Relaxed surfaces of GaAlSb2 (P-4m2)

Miller indices refer to the conventional cell with roughly a = 4.3 Å, c = 6.1 Å. A slab's termination, or an adsorbate's site, needn't be the most stable one. Unless it was free, the lattice is the bulk crystal's, which may come from another functional.

A (210) slab (14 Al, 14 Ga and 28 Sb atoms), relaxed in r2SCAN+rVV10:
56
Lattice="9.7 0 0 0 12.2558 0 0 0 27.86" pbc="T T F"
Sb 9.347 8.19 7.15
Sb 1.54 10.303 7.813
Sb 1.758 4.466 7.867
Ga 4.152 5.378 8.114
Al 7.271 8.84 8.594
Al 5.859 3.627 8.713
Sb 4.697 1.306 8.773
Ga 0.211 6.293 8.997
Sb 4.884 7.751 9.044
Ga 0.227 11.77 9.497
Al 2.929 3.052 9.857
Sb 7.864 4.768 9.99
Al 2.824 9.264 9.973
Sb 7.607 10.851 10.23
Ga 5.621 0.24 10.988
Sb 0.99 1.549 10.986
Ga 5.864 6.214 11.058
Sb 1.039 7.652 11.109
Al 8.703 3.099 11.904
Sb 3.897 4.601 11.921
Sb 3.831 10.786 11.937
Al 8.764 9.197 12.037
Sb 6.768 1.584 12.942
Ga 1.905 0.014 12.97
Ga 2.003 6.116 13.007
Sb 6.786 7.717 13.021
Al 4.879 3.158 13.939
Sb 0.008 4.608 13.874
Al 4.821 9.286 13.921
Sb 9.692 10.736 13.986
Sb 2.914 1.589 14.839
Ga 7.795 6.142 14.89
Sb 2.932 7.712 14.918
Ga 7.697 12.244 14.853
Al 0.936 3.069 15.823
Sb 5.869 4.658 15.923
Sb 5.803 10.729 15.939
Al 0.997 9.227 15.956
Ga 3.836 0.086 16.802
Sb 8.661 1.524 16.751
Ga 4.079 6.368 16.873
Sb 8.71 7.677 16.874
Sb 2.093 4.723 17.63
Al 6.876 3.136 17.888
Sb 1.836 10.896 17.87
Al 6.771 9.18 18.003
Ga 9.473 5.642 18.363
Sb 4.816 1.623 18.816
Ga 9.489 0.165 18.863
Sb 5.003 7.434 19.087
Al 3.841 9.755 19.147
Al 2.429 2.712 19.266
Ga 5.548 11.506 19.746
Sb 8.16 4.175 20.047
Sb 7.942 10.594 19.993
Sb 0.353 2.062 20.71

A (311) slab (8 Al, 8 Ga and 16 Sb atoms), relaxed in r2SCAN+rVV10 with the first 12 atoms held:
32
Lattice="7.5079 0 0 0.0113 11.4735 0 0 0 24.6529" pbc="T T F"
Sb 5.004 7.382 10.483
Ga 2.506 6.558 10.82
Sb 3.769 11.471 11.156
Al 1.259 10.656 11.489
Sb 2.497 4.104 11.822
Ga 7.508 3.28 12.158
Sb 1.262 8.193 12.495
Al 6.26 7.378 12.828
Sb 7.499 0.826 13.161
Ga 5.002 0.002 13.497
Sb 6.264 4.916 13.833
Al 3.754 4.1 14.166
Sb 3.599 10.518 7.1
Sb 2.79 1.83 7.537
Al 1.624 9.084 8.088
Sb 1.623 6.437 8.241
Ga 0.462 1.573 8.635
Al 6.774 5.868 9.227
Sb 7.317 10.592 9.197
Ga 4.781 9.835 9.412
Sb 6.29 3.295 9.739
Al 3.695 2.407 10.047
Sb 4.92 8.973 14.469
Ga 2.385 8.1 14.919
Sb 3.736 1.642 15.132
Al 1.266 0.729 15.617
Ga 0.465 4.479 15.813
Sb 2.73 5.724 16.048
Al 6.504 10.057 16.266
Ga 5.78 0.982 16.637
Sb 1.51 9.777 16.779
Sb 0.239 2.465 17.44

A (210) slab (14 Al, 14 Ga and 28 Sb atoms), relaxed in r2SCAN+rVV10:
56
Lattice="9.7 0 0 0 12.2558 0 0 0 27.86" pbc="T T F"
Sb 6.4 11.259 7.166
Sb 8.369 1.054 7.8
Sb 8.559 7.499 7.857
Al 1.222 8.505 8.137
Ga 4.357 11.922 8.609
Sb 1.771 4.399 8.75
Ga 2.921 6.719 8.681
Al 6.981 9.322 8.997
Sb 1.965 10.877 9.058
Al 7.028 2.571 9.457
Ga 0.002 6.098 9.86
Ga 9.575 0.089 10.018
Sb 4.939 7.793 9.993
Sb 4.73 1.639 10.258
Al 2.728 3.289 10.947
Sb 7.758 4.622 10.964
Al 2.951 9.281 11.038
Sb 7.806 10.705 11.111
Ga 5.786 6.162 11.906
Sb 0.986 7.654 11.907
Sb 0.931 1.59 11.95
Ga 5.859 12.237 12.074
Sb 3.848 4.662 12.922
Al 8.691 3.087 12.959
Al 8.803 9.183 13.02
Sb 3.857 10.792 13.025
Ga 1.91 0.104 13.937
Ga 1.97 6.232 13.923
Sb 6.795 7.658 13.867
Sb 6.785 1.53 13.993
Al 4.777 3.055 14.84
Sb 0.023 4.664 14.835
Al 4.889 9.215 14.901
Sb 0.032 10.79 14.938
Ga 7.721 6.109 15.786
Sb 2.949 7.718 15.91
Ga 7.794 0.035 15.954
Sb 2.894 1.527 15.953
Sb 5.774 4.577 16.749
Al 0.929 3.153 16.822
Al 1.152 9.417 16.913
Sb 5.822 10.75 16.896
Sb 8.85 7.767 17.602
Ga 4.005 6.217 17.842
Sb 8.641 1.665 17.867
Ga 3.878 12.226 18
Al 6.552 8.698 18.403
Sb 1.915 4.749 18.802
Al 6.599 3.194 18.863
Sb 2.109 10.527 19.11
Ga 0.959 0.591 19.179
Ga 9.223 5.794 19.251
Al 2.658 2.377 19.723
Sb 5.021 1.371 20.003
Sb 5.211 7.182 20.06
Sb 7.18 5.131 20.694

A (311) slab (16 Al, 16 Ga and 32 Sb atoms), relaxed in r2SCAN+rVV10 with the first 22 atoms held:
64
Lattice="11.4735 0 0 -0.0148 15.0159 0 0 0 24.9893" pbc="T T F"
Sb 2.459 5.013 10.82
Sb 2.451 12.521 10.82
Ga 1.64 0.002 11.156
Ga 1.633 7.51 11.156
Sb 6.547 6.252 11.492
Sb 6.54 13.76 11.492
Al 5.737 1.253 11.825
Al 5.729 8.761 11.825
Sb 10.659 0.008 12.158
Sb 10.652 7.516 12.158
Ga 9.833 2.505 12.495
Ga 9.826 10.013 12.495
Sb 3.274 1.247 12.831
Sb 3.267 8.755 12.831
Al 2.456 3.756 13.164
Al 2.449 11.264 13.164
Sb 7.379 2.512 13.497
Sb 7.372 10.02 13.497
Ga 6.553 5.008 13.833
Ga 6.546 12.516 13.833
Sb 11.467 3.75 14.17
Sb 11.46 11.258 14.17
Sb 5.518 13.85 7.405
Sb 5.56 6.413 7.455
Sb 8.347 7.21 7.884
Sb 8.36 14.598 7.88
Al 4.236 0.858 8.392
Al 4.086 8.386 8.427
Sb 1.6 0.954 8.569
Sb 1.469 8.501 8.643
Ga 11.342 13.523 8.625
Al 0.94 11.162 8.929
Ga 8.164 1.931 8.964
Ga 8.098 9.531 9.019
Sb 5.715 2.671 9.529
Sb 5.629 10.194 9.529
Al 0.914 3.25 9.609
Ga 4.915 5.206 9.741
Ga 4.884 12.742 9.77
Sb 9.817 3.695 10.082
Sb 9.891 11.126 10.112
Al 8.959 6.313 10.376
Al 9.043 13.711 10.361
Al 10.683 6.27 14.542
Al 10.709 13.838 14.587
Sb 4.039 5.248 14.744
Sb 4.011 12.612 14.852
Ga 3.109 0.129 15.267
Ga 3.122 7.818 15.325
Sb 8.198 13.906 15.505
Sb 8.255 5.916 15.627
Al 7.301 1.439 15.926
Al 7.341 8.598 15.991
Ga 11.024 9.577 16.149
Ga 10.84 2.209 16.184
Al 4.438 3.191 16.19
Sb 0.787 7.316 16.451
Sb 0.709 14.974 16.532
Al 5.165 11.059 16.629
Ga 7.553 11.8 16.951
Sb 4.895 8.532 17.147
Sb 4.91 0.953 17.188
Sb 8.733 3.382 17.302
Sb 9.011 9.805 17.758

A (103) slab (14 Al, 14 Ga and 28 Sb atoms), relaxed in r2SCAN+rVV10 with the first 24 atoms held:
56
Lattice="8.676 0 0 0 14.3845 0 0 0 25.8372" pbc="T T F"
Sb 2.169 7.184 10.836
Sb 6.507 7.184 10.836
Sb 0 -0.001 10.85
Sb 4.338 -0.001 10.85
Ga 0 2.611 11.305
Ga 4.338 2.611 11.305
Al 2.169 9.803 11.305
Al 6.507 9.803 11.305
Sb 2.169 3.26 12.684
Sb 6.507 3.26 12.684
Sb 0 10.459 12.698
Sb 4.338 10.459 12.698
Al 2.169 5.878 13.153
Al 6.507 5.878 13.153
Ga 0 13.07 13.153
Ga 4.338 13.07 13.153
Sb 0 6.534 14.546
Sb 4.338 6.534 14.546
Sb 2.169 13.72 14.532
Sb 6.507 13.72 14.532
Al 2.169 1.953 15.001
Al 6.507 1.953 15.001
Ga 0 9.146 15.001
Ga 4.338 9.146 15.001
Sb 7.217 0.558 6.928
Sb 1.472 0.531 6.951
Sb 5.041 7.716 6.974
Sb 7.97 7.74 6.96
Al 2.049 2.801 8.1
Al 6.642 2.824 8.078
Ga 4.458 9.987 8.083
Ga 8.543 10.015 8.065
Sb 4.343 3.883 8.908
Sb 2.167 11.06 8.895
Sb 0.01 4.126 9.047
Sb 6.496 11.302 9.046
Ga 4.386 6.614 9.372
Ga 8.638 6.771 9.396
Al 2.119 13.808 9.359
Al 6.548 13.967 9.375
Sb 0.015 2.673 16.347
Sb 4.324 2.71 16.341
Sb 6.487 9.813 16.349
Sb 2.191 9.877 16.354
Ga 8.671 5.278 17.004
Ga 4.348 5.361 16.97
Al 6.506 12.419 16.967
Al 2.168 12.535 16.953
Ga 5.234 0.785 17.895
Ga 7.739 0.778 17.927
Al 1.314 7.975 17.973
Al 7.401 7.96 18.006
Sb 2.207 5.606 18.507
Sb 6.473 5.606 18.525
Sb 0.011 12.844 18.482
Sb 4.323 12.843 18.485

A (102) slab (12 Al, 12 Ga and 24 Sb atoms), relaxed in r2SCAN+rVV10 with the first 16 atoms held:
48
Lattice="8.676 0 0 4.338 10.6218 0 0 0 28.0574" pbc="T T F"
Sb 6.507 6.207 12.145
Sb 10.845 6.207 12.145
Al 2.169 3.547 12.152
Al 6.507 3.547 12.152
Ga 4.338 0.008 13.403
Ga 8.676 0.008 13.403
Sb 4.338 2.659 13.409
Sb 8.676 2.659 13.409
Sb 6.507 9.751 14.648
Sb 10.845 9.751 14.648
Al 6.507 7.091 14.654
Al 10.845 7.091 14.654
Ga 4.338 3.551 15.906
Ga 8.676 3.551 15.906
Sb 4.338 6.202 15.912
Sb 8.676 6.202 15.912
Sb 7.218 9.954 7.026
Sb 10.134 9.954 7.026
Ga 4.338 3.385 7.547
Al 6.572 7.562 7.825
Al 10.78 7.562 7.825
Sb 4.338 6.241 8.345
Sb 8.676 6.079 8.438
Ga 8.676 3.517 9.118
Al 2.241 0.01 9.593
Al 6.435 0.01 9.593
Sb 2.39 2.694 9.605
Sb 6.286 2.694 9.605
Sb 4.338 9.78 10.832
Ga 4.338 7.125 10.889
Ga 8.676 7.113 10.955
Sb 8.676 9.752 10.963
Al 2.16 0.067 17.115
Al 6.516 0.067 17.115
Sb 2.169 2.722 17.204
Sb 6.507 2.722 17.204
Sb 4.338 9.555 18.279
Sb 8.676 9.555 18.253
Ga 4.338 6.737 18.548
Ga 8.676 6.742 18.546
Al 2.17 3.667 19.73
Al 6.506 3.667 19.73
Ga 4.338 0.799 19.988
Ga 8.676 0.799 20.011
Sb 6.508 6.321 19.996
Sb 10.844 6.321 19.996
Sb 4.338 2.925 21.261
Sb 8.676 2.935 21.264

A (114) slab (8 Al, 8 Ga and 16 Sb atoms), relaxed in r2SCAN+rVV10:
32
Lattice="6.1348 0 0 0 13.7148 0 0 0 25.2585" pbc="T T F"
Sb 2.182 12.395 7.31
Sb 1.519 3.381 8.232
Al 2.813 1.031 8.406
Sb 4.296 10.592 8.352
Ga 4.798 7.696 8.463
Al 0.177 12.211 9.146
Ga 2.832 5.297 9.521
Sb 1.509 7.614 9.674
Sb 4.924 0.686 9.893
Ga 0.226 2.823 10.517
Al 3.14 9.608 10.597
Sb 4.773 4.83 11.272
Sb 1.564 11.608 11.33
Ga 3.178 13.673 11.831
Al 0.207 6.919 11.905
Sb 1.681 2.04 12.608
Sb 4.748 8.918 12.65
Al 3.274 4.039 13.354
Ga 0.111 11 13.428
Sb 4.632 13.065 13.928
Sb 1.705 6.128 13.987
Al 0.072 1.35 14.661
Ga 3.294 8.135 14.742
Sb 1.857 10.273 15.365
Sb 4.576 3.344 15.584
Ga 5.9 5.661 15.737
Al 3.245 12.462 16.113
Ga 1.731 3.262 16.795
Sb 1.228 0.366 16.906
Al 5.88 9.928 16.852
Sb 4.587 7.577 17.026
Sb 5.249 12.278 17.948

A (103) slab (14 Al, 14 Ga and 28 Sb atoms), relaxed in r2SCAN+rVV10 with the first 20 atoms held:
56
Lattice="8.676 0 0 0 14.3845 0 0 0 27.2303" pbc="T T F"
Ga 0 2.611 11.305
Ga 4.338 2.611 11.305
Al 2.169 9.803 11.305
Al 6.507 9.803 11.305
Sb 2.169 3.26 12.684
Sb 6.507 3.26 12.684
Sb 0 10.459 12.698
Sb 4.338 10.459 12.698
Al 2.169 5.878 13.153
Al 6.507 5.878 13.153
Ga 0 13.07 13.153
Ga 4.338 13.07 13.153
Sb 0 6.534 14.546
Sb 4.338 6.534 14.546
Sb 2.169 13.72 14.532
Sb 6.507 13.72 14.532
Al 2.169 1.953 15.001
Al 6.507 1.953 15.001
Ga 0 9.146 15.001
Ga 4.338 9.146 15.001
Sb 1.464 0.569 7.022
Sb 7.217 0.567 7.02
Al 2.042 2.867 8.148
Al 6.635 2.866 8.142
Ga 4.338 9.276 8.522
Ga 0 9.357 8.537
Sb 2.18 10.895 8.791
Sb 6.497 10.896 8.794
Sb 4.34 4.026 8.883
Sb 8.674 4.277 8.991
Al 2.092 13.661 9.332
Al 6.588 13.662 9.332
Ga 4.338 6.804 9.375
Ga 0 6.961 9.438
Sb 4.34 14.332 10.697
Sb 2.194 7.177 10.872
Sb 6.482 7.178 10.873
Sb 0.002 14.316 10.854
Sb 2.17 9.725 16.283
Sb 6.506 9.768 16.265
Sb 4.34 2.713 16.452
Sb 8.674 2.712 16.451
Al 2.185 12.289 16.781
Al 6.493 12.329 16.777
Ga 0.007 5.616 17.142
Ga 4.33 5.622 17.139
Ga 0.904 0.7 18.009
Ga 3.426 0.7 18.008
Sb 4.361 12.586 18.341
Sb 8.655 12.582 18.305
Sb 2.169 6.045 18.622
Sb 6.506 6.053 18.61
Al 6.506 8.814 18.728
Al 2.168 8.79 18.762
Sb 4.329 10.037 19.888
Sb 0.006 10.051 19.876
